Relaxed structures from a DFT study of AlEt3 adsorbed on a free monolayer of WSe2

They can include metastable forms and reference structures, such as a clean host or a free molecule. Learned potentials proposed many of the starting structures, and made any amorphous part.

A slab (AlC6H15Se32W16), relaxed in r2SCAN+rVV10 with the first atom held:
70
Lattice="13.1999 0 0 -6.5999 11.4314 0 0 0 24" pbc="T T F"
Se 1.65 0.953 5
Se 4.947 0.955 4.985
Se 8.248 0.952 4.981
Se 11.552 0.954 4.983
Se 0 3.808 4.985
Se 3.299 3.809 4.983
Se 6.601 3.81 4.98
Se 9.9 3.813 4.98
Se -1.648 6.668 4.981
Se 1.65 6.669 4.984
Se 4.95 6.672 4.981
Se 8.248 6.669 4.98
Se -3.302 9.529 4.983
Se 0 9.527 4.984
Se 3.3 9.527 4.984
Se 6.603 9.529 4.985
W 6.6 1.907 6.647
W 9.897 1.907 6.642
W -1.65 4.764 6.647
W 1.649 4.764 6.647
W 4.952 4.766 6.642
W 8.25 4.764 6.645
W -3.299 7.619 6.643
W 0 7.622 6.648
W 3.3 7.622 6.648
W 6.6 7.622 6.647
W -1.65 10.48 6.648
W 1.65 10.48 6.648
W 4.95 10.479 6.648
W -0.006 1.909 6.656
W 3.305 1.91 6.656
W -4.949 10.473 6.657
Se 1.65 0.954 8.324
Se 4.955 0.953 8.316
Se 8.25 0.955 8.311
Se 11.538 0.953 8.307
Se -0.002 3.816 8.316
Se 3.306 3.822 8.306
Se 6.6 3.813 8.311
Se 9.899 3.811 8.311
Se -1.651 6.669 8.312
Se 1.65 6.669 8.314
Se 4.951 6.668 8.311
Se 8.251 6.668 8.311
Se -3.294 9.517 8.307
Se -0.001 9.527 8.315
Se 3.3 9.527 8.315
Se 6.597 9.523 8.316
H -0.624 1.987 10.825
H 3.68 2.412 10.826
H -4.704 9.904 10.827
H 1.694 4.087 10.87
H -2.261 10.788 10.87
H 5.519 10.861 10.872
Al 1.651 0.958 11.427
C -0.275 1.323 11.626
C 2.93 2.443 11.626
C -4.303 10.539 11.627
C 12.016 0.093 11.736
C 2.319 3.845 11.734
C -2.783 10.367 11.735
H 10.956 0.354 11.815
H 3.076 4.633 11.812
H -2.478 9.318 11.812
H -0.378 1.937 12.534
H 3.511 2.226 12.534
H -4.781 10.144 12.535
H 1.673 3.929 12.612
H -2.387 10.885 12.612
H 5.667 10.924 12.614

A slab (AlC6H15Se32W16), relaxed in r2SCAN+rVV10 with the first atom held:
70
Lattice="13.1999 0 0 -6.5999 11.4314 0 0 0 24" pbc="T T F"
Se 1.65 0.953 5
Se 11.55 0.95 5.004
Se 4.947 0.953 4.999
Se 8.248 0.952 5.001
Se -0.002 3.81 5
Se 3.3 3.812 5
Se 6.597 3.815 4.999
Se 9.898 3.813 5
Se -1.651 6.67 5.001
Se 1.651 6.672 5.003
Se 4.944 6.672 5.006
Se 8.248 6.671 5.001
Se -3.3 9.527 5
Se 0.001 9.53 5.004
Se 3.299 9.528 5.02
Se 6.596 9.529 5.004
W 0 1.906 6.665
W 3.298 1.907 6.665
W 6.596 1.909 6.661
W 9.899 1.908 6.663
W -1.651 4.764 6.665
W 1.648 4.762 6.663
W 4.948 4.765 6.667
W 8.248 4.765 6.665
W -3.301 7.622 6.666
W -0.002 7.622 6.665
W 3.297 7.617 6.678
W 6.599 7.622 6.667
W -4.949 10.48 6.664
W -1.652 10.481 6.666
W 1.643 10.484 6.675
W 4.953 10.483 6.677
Se 1.649 0.953 8.332
Se 4.949 0.956 8.331
Se 8.244 0.967 8.324
Se 11.548 0.962 8.333
Se -0.001 3.811 8.33
Se 3.297 3.811 8.332
Se 6.598 3.811 8.33
Se 9.898 3.812 8.33
Se -1.652 6.669 8.331
Se 1.64 6.66 8.328
Se 4.953 6.666 8.336
Se 8.249 6.669 8.332
Se -3.301 9.528 8.331
Se -0.008 9.526 8.333
Se 3.297 9.53 8.344
Se 6.61 9.525 8.329
H 9.614 0.636 10.903
H 3.241 6.468 10.925
H 1.238 8.118 10.877
H 5.522 8.547 10.919
H 5.976 11.097 10.887
H 0.571 11.183 10.888
Al 3.25 9.583 11.51
C 9.194 0.001 11.693
C 1.979 8.089 11.687
C 5.177 9.23 11.706
C 7.672 0.171 11.766
H 7.365 1.22 11.839
C 2.606 6.693 11.788
C 6.08 10.467 11.775
H 1.859 5.895 11.853
H 7.142 10.214 11.865
H 9.651 0.395 12.613
H 1.384 8.29 12.59
H 5.29 8.641 12.629
H 0.656 11.083 12.632
H 5.825 11.098 12.63
H 3.247 6.609 12.669

A slab (AlC6H15Se32W16), relaxed in r2SCAN+rVV10 with the first atom held:
70
Lattice="13.1999 0 0 -6.5999 11.4314 0 0 0 24" pbc="T T F"
Se 1.65 0.953 5
Se 4.95 0.953 4.983
Se 8.254 0.952 4.981
Se 11.555 0.956 4.987
Se 0.001 3.808 4.985
Se 3.301 3.807 4.984
Se 6.602 3.812 4.979
Se 9.901 3.811 4.981
Se -1.648 6.671 4.983
Se 1.651 6.669 4.983
Se 4.949 6.669 4.979
Se 8.254 6.669 4.98
Se -3.301 9.528 4.986
Se 0.002 9.527 4.984
Se 3.302 9.528 4.983
Se 6.603 9.529 4.983
W 6.604 1.907 6.643
W 9.901 1.907 6.648
W -1.65 4.765 6.646
W 1.65 4.765 6.647
W 4.953 4.764 6.644
W 8.251 4.764 6.646
W -3.299 7.622 6.648
W 0.002 7.622 6.649
W 3.302 7.622 6.647
W 6.601 7.619 6.641
W -1.649 10.479 6.648
W 1.652 10.48 6.648
W 4.951 10.481 6.648
W -0.002 1.909 6.659
W 3.307 1.907 6.655
W -4.948 10.474 6.656
Se 1.654 0.951 8.326
Se 4.964 0.953 8.308
Se 8.251 0.955 8.312
Se 11.546 0.954 8.316
Se -0.003 3.821 8.312
Se 3.303 3.818 8.308
Se 6.602 3.811 8.311
Se 9.9 3.813 8.312
Se -1.649 6.669 8.313
Se 1.652 6.669 8.314
Se 4.953 6.668 8.31
Se 8.249 6.669 8.311
Se -3.295 9.524 8.319
Se 0.002 9.527 8.314
Se 3.302 9.527 8.314
Se 6.595 9.517 8.305
H 4.28 2.64 10.803
H 5.461 10.799 10.779
H -0.215 2.32 10.88
H 1.809 3.943 10.862
H -5.382 9.739 10.911
H 4.064 0.061 10.966
Al 1.686 0.763 11.498
C 3.645 0.752 11.711
C 4.436 2.064 11.718
C 0.54 2.355 11.679
C 1.184 3.744 11.737
C -5.773 10.43 11.669
C 5.896 10.389 11.695
H 5.514 1.903 11.816
H 0.444 4.549 11.791
H 5.5 9.375 11.81
H 4.128 2.71 12.543
H 5.495 10.988 12.517
H -0.051 2.189 12.593
H 1.835 3.845 12.608
H -5.384 10.021 12.615
H 3.807 0.226 12.665

A slab (AlC6H15Se32W16), relaxed in r2SCAN+rVV10 with the first atom held:
70
Lattice="13.1999 0 0 -6.5999 11.4314 0 0 0 24" pbc="T T F"
Se 1.65 0.953 5
Se 4.95 0.953 4.999
Se 8.251 0.951 4.996
Se 11.551 0.951 4.999
Se 0 3.81 4.999
Se 3.298 3.81 4.999
Se 6.597 3.809 4.994
Se 9.903 3.808 4.995
Se -1.649 6.669 4.996
Se 1.65 6.668 4.998
Se 4.949 6.669 4.996
Se 8.251 6.672 4.994
Se -3.299 9.528 4.999
Se 0 9.527 4.998
Se 3.301 9.527 4.999
Se 6.6 9.526 4.999
W 0 1.906 6.665
W 3.301 1.905 6.664
W 6.602 1.904 6.662
W 9.9 1.902 6.662
W -1.65 4.765 6.662
W 1.649 4.763 6.664
W 4.948 4.765 6.662
W 8.25 4.763 6.652
W -3.297 7.622 6.662
W 0.001 7.621 6.662
W 3.3 7.621 6.662
W 6.599 7.62 6.661
W -4.95 10.478 6.664
W -1.649 10.479 6.664
W 1.65 10.479 6.662
W 4.951 10.478 6.664
Se 1.65 0.953 8.329
Se 4.952 0.954 8.33
Se 8.251 0.95 8.328
Se 11.55 0.951 8.329
Se -0.002 3.812 8.33
Se 3.299 3.811 8.329
Se 6.603 3.814 8.319
Se 9.896 3.811 8.319
Se -1.648 6.67 8.328
Se 1.65 6.669 8.328
Se 4.948 6.669 8.327
Se 8.252 6.664 8.319
Se -3.299 9.527 8.328
Se 0.001 9.526 8.329
Se 3.3 9.526 8.329
Se 6.601 9.524 8.329
H 10.032 2.219 10.816
H 5.148 4.502 10.815
H -3.635 7.587 10.817
H 7.478 2.426 10.976
H -2.538 5.271 10.976
H 6.607 6.609 10.978
Al 8.248 4.768 11.646
C 9.474 2.038 11.74
C 5.27 5.074 11.739
C -3.199 7.194 11.74
H 9.337 0.955 11.823
C 8.148 2.805 11.759
C -3.202 5.662 11.759
H 4.402 5.736 11.821
C 6.599 5.837 11.76
H -2.192 7.616 11.822
H 10.128 2.345 12.56
H 5.208 4.354 12.558
H -3.791 7.607 12.561
H 7.608 2.583 12.692
H -2.74 5.305 12.692
H 6.677 6.414 12.694
